Relaxed structures: amorphous Si59Ba28Mg13 oxynitride with 43% N

A learned potential made each cell by melting and quenching, and DFT then relaxed it at 0 K.

A cell of the glass, with its volume free (Ba12Mg6N24O32Si25), relaxed in r2SCAN+rVV10:
99
Lattice="11.2913 0 0 0 11.2913 0 0 0 11.2913" pbc="T T T"
Si 1.637 4.446 0.04
O 6.894 10.748 0.003
O 0.556 9.976 0.34
O 4.264 0.146 0.368
Ba 0.632 1.419 0.556
N 9.42 11.008 0.622
N 2.775 7.412 0.744
Si 9.969 4.521 0.935
Si 9.555 7.397 0.913
O 0.33 3.991 1.008
O 7.937 7.803 1.027
O 2.72 4.757 1.248
Si 7.817 11.187 1.32
Si 10.584 10.059 1.385
Ba 4.691 2.486 1.462
O 9.296 3.297 1.729
O 7.202 1.335 1.788
Ba 2.89 9.796 1.794
N 9.771 5.985 1.878
O 10.252 8.558 1.888
Si 2.759 6.26 1.958
N 5.726 8.269 2.485
Si 7.375 8.457 2.463
N 7.764 10.097 2.618
O 0.159 10.697 2.644
O 2.29 1.625 2.719
O 4.149 6.119 2.789
Mg 8.035 2.54 3.065
O 1.537 6.327 3.05
Si 9.413 6.296 3.556
Si 4.864 7.363 3.646
Ba 0.319 3.592 3.714
N 8.322 7.729 3.844
O 8.186 5.274 4.087
N 3.723 8.479 4.211
Mg 8.869 9.81 4.242
Si 0.528 10.269 4.213
Si 2.615 1.22 4.272
O 9.43 1.949 4.296
Ba 5.617 10.377 4.337
O 4.299 1.376 4.405
O 6.439 2.868 4.409
Si 0.902 6.928 4.466
N 2.158 10.845 4.546
N 10.686 6.174 4.647
N 0.974 8.651 4.586
Si 7.4 6.591 4.938
N 5.778 6.679 4.872
N 10.516 10.722 5.139
Si 2.588 9.164 5.191
N 1.89 2.239 5.398
Si 5.297 2.325 5.405
Si 9.476 0.782 5.465
N 8.02 11.15 5.598
O 1.775 6.424 5.74
O 4.233 3.411 6.103
Ba 8.443 3.711 6.257
O 8.072 6.522 6.414
Si 2.704 2.994 6.648
N 5.884 1.444 6.743
O 9.858 1.569 6.825
O 2.835 9.231 6.782
Si 7.017 0.126 6.901
Ba 4.142 6.089 6.882
Mg 0.689 5.651 7.119
Ba 9.864 8.421 7.123
O 6.21 9.979 7.055
Ba 0.808 0.351 7.311
N 1.918 4.198 7.572
O 2.768 1.984 8.041
O 5.713 7.607 8.218
O 10.568 6.149 8.331
O 7.51 0.65 8.377
Si 6.296 1.981 8.451
N 7.067 3.463 8.517
Si 6.26 9.101 8.472
Mg 3.449 8.819 8.624
Si 1.673 3.121 8.887
Ba 7.696 5.971 8.927
O 7.839 8.961 8.897
O 0.235 2.426 9.035
O 10.734 10.171 9.183
O 3.516 6.82 9.48
N 1.648 8.53 9.592
N 5.126 9.753 9.592
Mg 3.347 1.213 9.806
N 5.364 1.395 9.752
Ba 9.126 2.166 9.771
O 1.804 11.255 9.829
Si 10.688 6.087 9.994
Si 0.856 9.911 9.989
Mg 9.105 9.592 10.204
Si 2.209 7.168 10.411
N 2.343 3.16 10.47
N 1.082 5.813 10.45
Si 5.468 11.15 10.526
N 9.709 4.796 10.596
N 9.982 7.544 10.605
Ba 5.37 7.432 11.205

A cell of the glass, with its volume free (Ba12Mg5N24O31Si25), relaxed in r2SCAN+rVV10:
97
Lattice="11.1512 0 0 0 11.1512 0 0 0 11.1512" pbc="T T T"
N 0.157 10.707 0.098
O 4.83 7.311 0.163
Si 9.609 4.262 0.446
O 3.238 1.638 0.506
N 5.933 2.06 0.51
Si 3.231 7.839 0.496
O 10.11 2.633 0.728
Si 0.575 3.226 0.908
O 8.149 4.655 0.947
O 5.143 10.494 0.988
Mg 9.876 0.701 1.097
Si 1.364 9.975 1.077
Ba 3.441 4.822 1.352
N 10.999 4.763 1.372
Si 5.696 0.824 1.592
Ba 6.861 7.215 1.912
N 0.741 8.607 1.883
Si 2.833 1.296 2.034
N 1.525 2.533 2.188
N 3.369 7.74 2.181
N 2.17 10.931 2.328
O 7.098 0.374 2.376
Mg 4.028 9.662 2.719
N 4.432 1.296 2.831
Ba 7.833 3.05 2.879
O 5.471 5.381 2.913
Si 1.83 7.743 2.935
O 10.299 1.351 3.11
Si 10.963 5.289 3.058
N 1.242 6.167 3.254
N 9.398 5.842 3.442
Si 0.419 2.276 3.515
O 11.084 3.795 3.956
N 5.734 9.637 3.952
Si 6.799 11.03 3.958
Mg 1.28 10.695 4.22
Ba 10.281 8.387 4.331
O 1.975 8.777 4.296
Si 4.912 1.813 4.462
O 4.641 3.474 4.5
Si 5.405 5.005 4.485
N 6.526 1.355 4.735
O 1.283 1.651 4.747
Si 8.324 5.943 4.735
N 7.677 7.494 4.745
O 8.044 10.196 4.692
N 7.053 4.666 4.927
Si 6.886 8.922 5.061
Ba 2.194 4.628 5.44
O 10.895 10.697 5.548
O 4.051 1.081 5.629
N 4.66 6.083 5.603
N 0.342 6.35 5.975
Ba 9.653 1.727 6.254
N 8.926 5.362 6.316
Ba 3.726 8.773 6.308
Mg 2.344 1.292 6.368
Si 7.511 4.439 6.578
O 6.437 9.201 6.613
Si 10.504 5.33 6.865
O 1.807 10.671 7.023
O 10.919 8.702 7.096
Si 0.184 10.312 7.087
Si 4.998 5.7 7.213
O 7.574 3.022 7.321
O 10.986 3.838 7.263
Si 0.601 7.305 7.344
O 4.367 4.186 7.352
Ba 6.086 0.621 7.509
O 6.608 5.47 7.516
O 2.425 2.562 7.789
N 2.046 7.627 8.034
Ba 8.305 7.874 7.965
O 10.731 6.283 8.319
N 10.537 11.119 8.34
Si 3.354 3.659 8.53
N 4.506 6.628 8.62
O 2.296 4.967 8.668
Mg 0.377 4.247 9.129
Si 2.766 6.557 9.083
Ba 1.763 0.729 9.536
N 4.498 0.484 9.691
O 5.272 9.118 9.652
Si 5.469 7.473 9.808
O 9.554 9 9.812
N 4.273 3.363 9.872
Ba 6.94 4.089 9.86
Si 10.014 10.553 9.939
O 9.78 4.559 10.041
O 6.962 6.939 9.957
O 8.88 0.343 10.607
Si 4.57 1.914 10.645
O 1.215 3.238 10.608
Si 4.425 10.221 10.597
N 2.407 6.675 10.728
Ba 10.896 7.271 10.975
N 2.91 9.497 11.132

A cell of the glass, with its volume free (Ba12Mg6N24O32Si25), relaxed in r2SCAN+rVV10:
99
Lattice="11.2913 0 0 0 11.2913 0 0 0 11.2913" pbc="T T T"
N 3.119 10.555 0.05
Si 8.815 11.016 0.228
Mg 4.79 0.488 0.263
O 5.05 5.511 0.324
Si 6.872 8.746 0.318
Ba 0.349 3.275 0.423
N 5.132 8.444 0.424
O 7.743 3.587 0.494
Si 1.67 6.504 0.533
Si 3.45 9.005 0.484
N 7.633 10.043 0.985
Si 5.558 6.915 1.132
N 7.22 7.163 1.066
N 2.368 5.124 1.192
O 9.893 0.006 1.392
Mg 7.977 5.273 1.386
Si 3.992 5.049 1.53
O 9.881 5.575 1.546
O 0.802 7.387 1.636
Ba 1.008 0.095 1.929
N 3.06 8.906 2.246
N 5.052 0.827 2.328
O 4.463 3.687 2.326
Ba 9.524 8.214 2.317
Ba 7.748 1.597 2.464
N 4.62 6.474 2.525
Si 1.545 8.2 2.846
O 2.53 1.959 2.889
N 10.762 3.352 2.884
Si 4.168 2.077 3.026
Si 10.017 4.882 3.024
Si 3.876 7.786 3.388
O 0.455 9.153 3.484
Mg 4.307 10.562 3.5
N 8.454 5.003 3.775
O 2.375 7.173 3.845
O 11.075 5.872 3.916
Ba 2.081 4.461 3.999
Si 10.789 2.621 4.425
O 0.374 1.273 4.514
N 4.673 8.729 4.529
O 9.209 2.101 4.674
N 4.268 2.284 4.749
Ba 5.472 4.825 4.675
Mg 2.251 1.34 4.854
O 6.807 1.72 5.376
Si 8.36 5.398 5.492
N 11.241 3.773 5.63
Si 10.999 5.451 5.572
N 3 10.715 5.621
O 9.067 10.32 5.683
O 7.026 6.286 5.758
Si 8.22 2.352 5.91
Ba 7.154 8.682 5.933
Si 3.857 9.235 6.016
Si 5.303 2.031 6.102
O 3.507 5.51 6.075
O 0.989 6.247 6.227
N 9.664 6.228 6.172
Ba 0.131 8.907 6.204
O 2.719 8.095 6.397
N 8.123 3.914 6.544
Si 2.506 6.507 6.814
O 2.214 1.781 6.857
Si 3.095 0.438 7.046
O 8.732 1.365 7.137
N 5.51 3.425 7.074
Si 9.171 11.063 7.072
N 4.832 0.81 7.213
N 4.968 9.312 7.35
Si 6.902 3.968 7.836
O 10.622 10.963 7.759
Ba 11.182 2.214 8.011
O 9.185 8.326 8.13
O 7.989 10.557 8.195
Si 4.754 10.702 8.328
N 2.549 6.345 8.484
Ba 3.498 3.517 8.63
O 6.938 5.374 8.611
N 3.016 10.964 8.581
Ba 9.537 5.947 8.864
Ba 5.132 7.103 9.018
O 0.739 8.51 8.999
Mg 7.065 0.852 9.078
O 7.258 2.848 9.097
Si 8.525 9.299 9.168
Si 1.671 7.321 9.534
Mg 0.147 10.352 9.469
O 5.617 10.989 9.673
O 9.708 3.44 9.949
O 7.301 8.584 9.976
Si 2.558 0.401 10.151
N 0.923 0.796 10.253
O 9.531 9.986 10.299
O 3.583 1.695 10.46
Si 8.303 2.795 10.479
O 0.712 6.202 10.496
N 8.228 1.116 10.756
N 2.623 7.688 10.982

A cell of the glass, with its volume free (Ba12Mg5N24O33Si26), relaxed in r2SCAN+rVV10:
100
Lattice="11.4267 0 0 0 11.4267 0 0 0 11.4267" pbc="T T T"
N 6.305 10.527 0.048
N 10.424 0.401 0.149
N 4.597 8.103 0.109
O 6.468 4.301 0.166
Mg 0.406 7.844 0.29
Si 7.682 3.265 0.443
Ba 4.01 5.182 0.371
Mg 3.581 1.055 0.494
Si 10.488 10.233 0.481
N 7.265 1.669 0.938
O 3.031 2.83 0.888
O 9.775 7.142 0.861
N 7.21 8.016 0.879
O 8.893 9.758 0.97
O 0.428 2.457 1.085
Mg 10.014 5.235 1.448
Si 5.565 7.823 1.476
O 8.659 3.838 1.636
O 11.398 9.592 1.621
Si 8.732 8.026 1.696
Si 1.775 3.012 1.867
O 1.152 7.077 1.941
Ba 2.666 9.301 1.998
O 5.384 6.332 2.079
O 1.952 4.61 2.203
O 3.381 0.349 2.363
Ba 9.586 1.504 2.407
O 5.139 8.842 2.694
Si 1.053 5.803 2.929
O 11.025 5.092 3.075
Ba 5.88 0.082 3.331
O 1.679 2.188 3.28
N 8.905 8.008 3.286
Si 2.569 0.814 3.746
Ba 6.114 4.686 3.833
Ba 11.247 8.809 4.125
O 1.493 11.082 4.167
N 1.626 6.208 4.486
Mg 5.444 7.977 4.452
Si 8.02 8.254 4.662
N 6.795 9.505 4.764
N 3.719 1.249 4.92
O 3.4 4.066 4.898
O 4.332 6.526 4.95
N 8.364 0.449 5.188
N 7.213 6.839 5.159
Si 3.061 5.635 5.345
Ba 11.295 3.892 5.434
O 9.065 9.14 5.687
Si 3.324 2.631 5.825
N 6.839 2.832 5.838
Si 7.846 10.339 5.825
Si 1.078 6.804 6.115
Si 7.989 1.71 6.224
N 10.869 6.407 6.183
O 1.773 2.478 6.436
O 1.332 8.407 6.367
Si 7.113 6.376 6.746
Ba 0.754 11.185 6.806
N 2.304 5.836 6.889
O 5.979 5.209 6.974
Si 5.884 3.552 7.089
N 4.316 2.976 7.172
O 8.475 5.686 7.378
N 7.248 10.417 7.412
Si 10.059 6.085 7.581
N 8.787 1.786 7.702
O 6.823 7.586 7.845
Ba 4.854 0.464 8.038
O 10.212 10.055 8.271
Si 6.786 9.147 8.439
N 10.785 4.762 8.487
Ba 2.861 7.948 8.547
Mg 8.721 11.293 8.547
O 6.563 3.217 8.569
Ba 2.122 3.741 8.657
O 2.369 10.759 8.715
N 10.166 7.206 8.945
Si 7.895 2.395 9.019
N 5.266 9.391 9.109
Si 9.822 8.855 9.267
O 7.39 0.922 9.703
N 8.102 9.132 9.727
N 0.017 2.412 9.793
Si 11.174 5.965 9.779
Si 10.341 3.679 9.913
O 1.201 6.571 10.13
Ba 7.748 6.054 10.194
N 8.654 3.257 10.267
Si 2.206 10.605 10.305
O 5.039 1.394 10.679
O 10.599 9.138 10.674
Si 4.96 9.558 10.75
O 1.673 9.208 10.834
O 1.681 0.588 11.018
N 10.6 4.976 11.005
O 3.71 10.637 11.032
Si 6.473 0.827 11.136
Si 0.221 1.464 11.136
Si 7.578 9.424 11.361

A cell of the glass, with its volume free (Ba12Mg5N24O31Si25), relaxed in r2SCAN+rVV10:
97
Lattice="11.2857 0 0 0 11.2857 0 0 0 11.2857" pbc="T T T"
N 8.316 1.908 0.099
Si 6.9 0.894 0.212
O 0.377 1.091 0.256
O 6.626 7.005 0.276
Mg 10.251 2.607 0.44
N 5.619 1.759 0.812
Ba 0.863 9.357 0.813
N 2.888 2.017 1.043
O 7.195 10.852 1.214
O 9.82 4.419 1.255
Ba 2.874 4.809 1.345
Si 1.337 1.582 1.532
Ba 6.912 3.967 1.632
N 9.754 10.115 1.766
Si 4.343 1.672 1.886
Ba 5.381 8.755 1.965
N 0.482 2.866 2.228
Si 8.242 10.698 2.439
Si 9.368 8.685 2.496
O 1.511 0.235 2.565
Si 10.427 3.783 2.638
O 2.72 9.205 2.572
N 10.262 7.366 2.74
N 4.328 0.195 2.756
O 4.499 3.071 3.032
O 7.876 9.044 3.048
O 9.056 2.867 3.079
Si 2.882 10.747 3.109
N 8.082 0.312 3.791
N 8.098 5.678 3.831
N 10.757 4.856 3.893
O 3.065 5.85 3.861
Si 9.709 6.195 3.871
Si 8.281 1.914 4.223
O 6.715 2.554 4.18
N 5.545 7.33 4.275
Ba 1.259 7.727 4.36
Si 5.258 3.222 4.547
Si 6.748 6.162 4.645
Si 4.364 6.195 4.729
Ba 1.749 3.517 4.848
O 2.896 10.601 4.799
N 5.538 4.895 4.956
Mg 9.334 4.062 5.213
O 0.438 9.92 5.242
Ba 5.537 11.268 5.339
N 9.953 6.724 5.562
N 9.036 2.162 5.668
N 4.339 2.497 5.725
Si 1.614 10.835 5.784
O 1.227 1.176 5.852
Ba 9.52 10.896 6.003
O 3.862 6.436 6.372
O 7.274 6.419 6.352
Si 8.737 7.083 6.71
N 1.228 5.784 6.789
O 10.345 4.323 6.914
Si 10.85 5.86 6.862
O 2.135 8.313 7.115
Mg 5.549 5.554 7.224
O 8.605 8.633 7.201
Si 2.496 6.737 7.287
Si 4.333 2.552 7.431
Si 1.506 1.244 7.548
Mg 9.692 2.592 7.524
N 1.963 10.842 7.503
O 7.241 10.881 7.492
O 5.28 1.215 7.9
N 2.723 2.289 8.036
N 9.82 6.667 8.084
O 0.057 1.613 8.19
N 5.079 3.863 8.195
Si 1.524 9.366 8.304
N 11.123 9.336 8.422
Si 6.831 0.853 8.467
N 8.05 2.012 8.535
Si 9.798 8.388 8.479
O 2.874 6.451 8.846
Mg 7.127 9.588 9.053
Ba 1.193 4.077 9.231
O 5.812 6.071 9.2
O 5.622 8.623 9.548
Si 5.59 4.443 9.676
O 8.844 8.735 9.751
N 2.308 9.045 9.781
O 9.833 3.5 9.893
N 6.634 0.122 9.994
Si 8.297 2.865 9.953
Ba 9.874 11.273 10.036
Ba 3.868 0.356 10.109
O 7.208 4.128 10.122
Si 2.634 7.433 10.195
Si 5.584 7.257 10.349
Ba 9.042 6.18 10.866
O 4.732 4.431 11.012
O 1.5 6.688 11.092
O 4.055 7.24 11.056
